Relaxed crystal structures

Sc2ThN3 (P-3m1), relaxed in r2SCAN:
{"group": "P-3m1", "cell": {"a": 3.33, "c": 8.316}, "sites": [["Th", "1a", 0, 0, 0], ["Sc", "2d", "1/3", "2/3", 0.3483], ["N", "1b", 0, 0, 0.5], ["N", "2d", "1/3", "2/3", 0.8063]]}
